Relaxed structures from a DFT study of C on O's site next to C on O's site in HfZrO4 (Pc); polar orthorhombic phase, Hf and Zr in alternate (001) planes, at a 4-fold site of O

They can include metastable forms, forms that only their symmetry keeps from distorting, and reference structures, such as a clean host or a free molecule. Many lattices were held, and may come from another functional. Learned potentials proposed many of the starting structures, and made any amorphous part.

A supercell with the defect (2 C, 16 Hf, 62 O and 16 Zr atoms), relaxed in r2SCAN:
96
Lattice="10.5309 0 -0.0159 -0.0154 5.0511 10.1562 5.2654 -10.1022 -0.008" pbc="T T T"
Hf 10.736 -8.971 0.024
Hf 5.457 -8.921 0.018
Hf 13.372 -6.224 -0.006
Hf 5.414 -3.864 0.012
Hf 8.1 -1.158 0.022
Hf 2.819 -1.139 0.006
O 9.301 -4.83 1.114
O 6.685 -5.249 1.223
O 11.943 -5.241 1.246
O 4.05 -4.876 1.272
O 1.442 -0.167 1.284
O 6.713 -0.183 1.271
O 4.068 0.191 1.271
O 9.34 0.202 1.343
O 11.25 -7.957 1.832
O 5.949 -7.936 1.826
O 8.555 -7.184 1.786
O 13.842 -7.231 1.819
O 5.927 -2.907 1.848
O 11.216 -2.882 1.79
O 3.318 -2.172 1.802
O 8.583 -2.152 1.83
Zr 5.11 -6.249 2.547
Zr 10.345 -6.241 2.456
Zr 7.735 -3.881 2.473
Zr 13.007 -3.878 2.516
Zr 5.102 -1.192 2.548
Zr 10.382 -1.202 2.58
Zr 2.469 1.221 2.561
Zr 7.758 1.168 2.611
O 9.122 -4.874 3.73
O 11.757 -5.273 3.77
O 6.498 -5.245 3.795
O 3.865 -4.865 3.815
O 6.47 -0.195 3.805
O 3.834 0.177 3.817
O 1.205 -0.192 3.858
O 9.105 0.173 4.019
O 9.759 -7.261 4.287
O 7.169 -2.869 4.33
O 12.436 -2.868 4.316
O 9.794 -2.227 4.337
O 15.068 -7.264 4.381
O 4.537 -2.19 4.367
O 1.866 2.174 4.404
O 7.165 2.179 4.414
Hf 8.056 -6.219 5.037
Hf 5.434 -3.885 5.05
Hf 10.703 -3.921 5.009
Hf 5.4 1.164 5.036
Hf 13.335 -6.222 5.051
Hf 8.042 -1.273 5.139
Hf 2.798 -1.184 5.079
Hf 10.698 1.14 5.166
O 11.923 -5.282 6.291
O 6.655 -5.231 6.318
O 9.285 -4.865 6.273
O 14.58 -4.809 6.318
O 6.677 -0.163 6.318
O 4.066 0.186 6.337
O 12.032 -0.172 6.354
O 11.248 -3.008 6.789
O 5.972 -2.849 6.838
O 5.778 2.223 6.832
O 3.306 -2.166 6.904
O 8.647 -2.219 6.855
O 0.666 2.177 6.935
O 3.258 2.936 6.881
O 8.522 3.041 6.943
C 9.383 0.307 7.067
Zr 10.327 -6.17 7.591
Zr 15.623 -6.207 7.606
Zr 7.721 -3.854 7.591
Zr 13.011 -3.915 7.566
Zr 5.101 -1.177 7.61
Zr 2.516 1.213 7.621
Zr 7.537 1.36 7.599
Zr 10.649 -1.365 7.8
C 9.167 0.163 8.405
O 6.486 -5.22 8.899
O 11.77 -5.233 8.878
O 9.121 -4.825 8.878
O 14.395 -4.825 8.924
O 6.423 -0.151 8.887
O 11.862 -0.144 8.937
O 3.863 0.208 8.905
O 12.355 -2.775 9.315
O 7.139 -2.819 9.4
O 1.918 2.233 9.449
O 4.524 2.888 9.43
O 4.523 -2.19 9.458
O 7.135 2.229 9.535
O 9.804 2.884 9.451
O 9.796 -2.232 9.557
Hf 8.074 -1.108 10.029
Hf 10.746 1.215 10.118

A supercell with the defect (2 C, 16 Hf, 62 O and 16 Zr atoms), relaxed in HSE06:
96
Lattice="10.5309 0 -0.0159 -0.0154 5.0511 10.1562 5.2654 -10.1022 -0.008" pbc="T T T"
Hf 10.736 -8.967 0.032
Hf 5.453 -8.916 0.026
Hf 13.372 -6.225 0.003
Hf 5.415 -3.861 0.019
Hf 8.098 -1.168 0.032
Hf 2.818 -1.145 0.013
O 9.32 -4.846 1.121
O 6.702 -5.234 1.229
O 11.96 -5.226 1.26
O 4.065 -4.888 1.281
O 1.458 -0.151 1.288
O 6.729 -0.169 1.273
O 4.084 0.176 1.275
O 9.354 0.19 1.354
O 5.962 -7.919 1.815
O 11.262 -7.939 1.814
O 8.57 -7.199 1.776
O 13.856 -7.247 1.807
O 5.942 -2.888 1.831
O 11.232 -2.861 1.78
O 3.331 -2.189 1.789
O 8.598 -2.17 1.817
Zr 10.344 -6.242 2.47
Zr 7.732 -3.877 2.482
Zr 13.007 -3.876 2.531
Zr 5.106 -6.255 2.56
Zr 5.097 -1.198 2.557
Zr 10.384 -1.202 2.591
Zr 2.469 1.226 2.567
Zr 7.756 1.171 2.615
O 9.104 -4.886 3.733
O 11.739 -5.255 3.778
O 6.482 -5.235 3.799
O 3.85 -4.877 3.822
O 6.453 -0.179 3.799
O 3.821 0.167 3.819
O 1.193 -0.18 3.859
O 9.094 0.164 4.024
O 9.75 -7.271 4.274
O 7.155 -2.858 4.313
O 12.426 -2.854 4.303
O 9.784 -2.237 4.321
O 7.123 -7.917 4.379
O 12.421 -7.911 4.383
O 15.058 -7.274 4.366
O 4.526 -2.202 4.351
Hf 8.055 -6.221 5.046
Hf 10.702 -3.912 5.026
Hf 5.399 1.169 5.043
Hf 13.329 -6.228 5.063
Hf 5.43 -3.882 5.063
Hf 8.034 -1.283 5.141
Hf 2.798 -1.187 5.089
Hf 10.699 1.149 5.168
O 11.937 -5.266 6.302
O 6.668 -5.218 6.327
O 9.299 -4.879 6.281
O 14.59 -4.818 6.332
O 6.685 -0.155 6.316
O 4.076 0.179 6.344
O 12.042 -0.158 6.358
O 11.266 -2.984 6.781
O 5.983 -2.831 6.825
O 8.652 -2.236 6.835
O 5.802 2.239 6.817
O 3.32 -2.178 6.891
O 0.675 2.191 6.922
O 3.273 2.915 6.866
O 8.533 3.024 6.928
C 9.386 0.302 7.079
Zr 10.325 -6.18 7.6
Zr 15.617 -6.212 7.616
Zr 13.009 -3.911 7.576
Zr 7.717 -3.848 7.603
Zr 5.096 -1.177 7.618
Zr 2.512 1.216 7.629
Zr 7.542 1.351 7.604
Zr 10.648 -1.36 7.814
C 9.155 0.143 8.41
O 6.468 -5.207 8.902
O 11.753 -5.218 8.878
O 9.102 -4.843 8.878
O 14.378 -4.839 8.93
O 6.41 -0.142 8.889
O 11.852 -0.136 8.946
O 3.851 0.198 8.908
O 12.346 -2.759 9.3
O 7.129 -2.808 9.385
O 4.513 -2.201 9.442
O 1.909 2.245 9.431
O 4.515 2.875 9.414
O 9.796 2.872 9.439
O 9.783 -2.252 9.534
O 7.124 2.241 9.514
Hf 8.077 -1.114 10.038
Hf 10.752 1.225 10.136

A supercell with the defect (2 C, 16 Hf, 62 O and 16 Zr atoms), relaxed in PBEsol:
96
Lattice="10.5309 0 -0.0159 -0.0154 5.0511 10.1562 5.2654 -10.1022 -0.008" pbc="T T T"
Hf 10.737 -8.975 0.025
Hf 5.46 -8.92 0.018
Hf 13.373 -6.225 -0.007
Hf 5.414 -3.863 0.012
Hf 8.103 -1.158 0.021
Hf 2.819 -1.14 0.007
O 9.301 -4.83 1.125
O 6.686 -5.249 1.229
O 11.942 -5.24 1.253
O 4.051 -4.877 1.279
O 1.443 -0.165 1.293
O 6.713 -0.183 1.278
O 4.068 0.19 1.279
O 9.34 0.201 1.349
O 11.256 -7.954 1.827
O 5.953 -7.932 1.824
O 8.558 -7.187 1.782
O 13.847 -7.236 1.814
O 5.932 -2.903 1.844
O 11.219 -2.877 1.787
O 3.323 -2.177 1.799
O 8.588 -2.158 1.825
Zr 5.107 -6.248 2.546
Zr 10.34 -6.241 2.453
Zr 7.734 -3.883 2.472
Zr 13.003 -3.88 2.514
Zr 5.1 -1.191 2.548
Zr 10.378 -1.202 2.581
Zr 2.466 1.222 2.563
Zr 7.755 1.165 2.61
O 9.12 -4.875 3.734
O 11.756 -5.276 3.771
O 6.497 -5.244 3.797
O 3.864 -4.864 3.817
O 6.468 -0.196 3.809
O 3.831 0.176 3.82
O 1.202 -0.194 3.864
O 9.101 0.171 4.018
O 9.758 -7.26 4.28
O 7.172 -2.869 4.326
O 12.436 -2.872 4.31
O 9.794 -2.226 4.333
O 15.068 -7.264 4.374
O 4.537 -2.188 4.362
O 1.864 2.17 4.403
O 7.164 2.176 4.408
Hf 8.056 -6.221 5.036
Hf 13.336 -6.224 5.048
Hf 5.436 -3.884 5.048
Hf 10.704 -3.924 5.005
Hf 5.399 1.163 5.033
Hf 8.046 -1.273 5.145
Hf 2.797 -1.186 5.079
Hf 10.692 1.135 5.169
O 11.922 -5.281 6.298
O 6.653 -5.232 6.327
O 9.283 -4.863 6.282
O 14.579 -4.81 6.324
O 6.676 -0.159 6.326
O 4.065 0.186 6.344
O 12.032 -0.174 6.365
O 11.252 -3.001 6.78
O 5.979 -2.843 6.833
O 5.78 2.229 6.827
O 3.312 -2.172 6.9
O 8.653 -2.218 6.863
O 0.66 2.173 6.94
O 3.26 2.932 6.879
O 8.525 3.036 6.941
C 9.385 0.309 7.069
Zr 10.324 -6.168 7.592
Zr 15.618 -6.203 7.604
Zr 7.718 -3.855 7.592
Zr 13.008 -3.917 7.563
Zr 5.098 -1.175 7.608
Zr 2.51 1.211 7.62
Zr 7.529 1.362 7.599
Zr 10.651 -1.373 7.808
C 9.167 0.163 8.411
O 6.485 -5.22 8.903
O 11.77 -5.234 8.88
O 9.119 -4.823 8.883
O 14.393 -4.822 8.925
O 6.422 -0.151 8.889
O 11.857 -0.143 8.941
O 3.859 0.209 8.907
O 12.35 -2.771 9.301
O 7.14 -2.819 9.395
O 1.919 2.23 9.446
O 4.525 2.892 9.424
O 9.802 2.886 9.442
O 4.524 -2.188 9.45
O 7.136 2.227 9.529
O 9.798 -2.232 9.556
Hf 8.079 -1.102 10.023
Hf 10.743 1.216 10.116

A supercell with the defect (2 C, 16 Hf, 62 O and 16 Zr atoms), relaxed in RPBE:
96
Lattice="10.5309 0 -0.0159 -0.0154 5.0511 10.1562 5.2654 -10.1022 -0.008" pbc="T T T"
Hf 10.736 -8.972 0.013
Hf 5.461 -8.923 0.01
Hf 13.373 -6.231 -0.015
Hf 5.413 -3.865 0.006
Hf 8.102 -1.157 0.015
Hf 2.818 -1.141 -0.003
O 9.28 -4.815 1.11
O 6.669 -5.266 1.22
O 11.921 -5.258 1.234
O 4.033 -4.865 1.267
O 1.425 -0.184 1.283
O 6.695 -0.198 1.27
O 4.049 0.205 1.269
O 9.325 0.213 1.338
O 5.937 -7.949 1.845
O 8.543 -7.175 1.801
O 13.831 -7.221 1.841
O 11.197 -2.898 1.803
O 3.306 -2.161 1.824
O 11.238 -7.974 1.858
O 5.913 -2.921 1.872
O 8.571 -2.139 1.854
Zr 10.339 -6.24 2.441
Zr 5.107 -6.244 2.535
Zr 7.731 -3.883 2.462
Zr 12.995 -3.885 2.497
Zr 5.098 -1.185 2.538
Zr 10.38 -1.203 2.569
Zr 2.465 1.216 2.551
Zr 7.754 1.161 2.602
O 9.133 -4.858 3.718
O 6.51 -5.258 3.784
O 11.768 -5.293 3.754
O 3.876 -4.848 3.8
O 1.214 -0.206 3.848
O 6.484 -0.215 3.804
O 3.843 0.19 3.806
O 9.111 0.188 4.006
O 9.777 -7.238 4.302
O 12.454 -2.894 4.328
O 15.09 -7.243 4.394
O 7.196 -2.887 4.35
O 4.557 -2.165 4.385
O 9.821 -2.2 4.364
O 1.885 2.15 4.421
O 7.184 2.158 4.434
Hf 8.055 -6.22 5.027
Hf 13.34 -6.22 5.036
Hf 5.437 -3.884 5.038
Hf 10.705 -3.928 4.995
Hf 5.401 1.164 5.027
Hf 8.051 -1.261 5.141
Hf 2.797 -1.187 5.067
Hf 10.691 1.135 5.161
O 11.908 -5.301 6.284
O 6.639 -5.244 6.316
O 9.266 -4.848 6.27
O 14.567 -4.799 6.311
O 6.666 -0.17 6.322
O 4.046 0.196 6.331
O 12.009 -0.192 6.352
O 11.232 -3.031 6.811
O 5.963 -2.858 6.858
O 3.291 -2.159 6.925
O 8.642 -2.198 6.888
O 5.755 2.211 6.854
O 11.182 2.161 6.94
O 3.241 2.952 6.905
C 9.372 0.317 7.05
O 8.515 3.048 6.959
Zr 10.321 -6.163 7.581
Zr 15.621 -6.202 7.594
Zr 7.718 -3.857 7.581
Zr 13.008 -3.924 7.559
Zr 5.095 -1.171 7.597
Zr 2.512 1.209 7.608
Zr 7.531 1.366 7.595
Zr 10.638 -1.357 7.767
C 9.178 0.192 8.403
O 11.781 -5.257 8.869
O 6.499 -5.236 8.889
O 9.132 -4.805 8.871
O 14.408 -4.812 8.912
O 6.434 -0.164 8.876
O 11.87 -0.165 8.918
O 3.871 0.222 8.893
O 12.385 -2.815 9.345
O 7.163 -2.84 9.418
O 4.545 2.911 9.448
O 4.546 -2.17 9.469
O 1.936 2.205 9.465
O 9.819 2.901 9.458
O 9.826 -2.198 9.571
O 7.159 2.2 9.558
Hf 8.077 -1.099 10.011
Hf 10.733 1.198 10.09
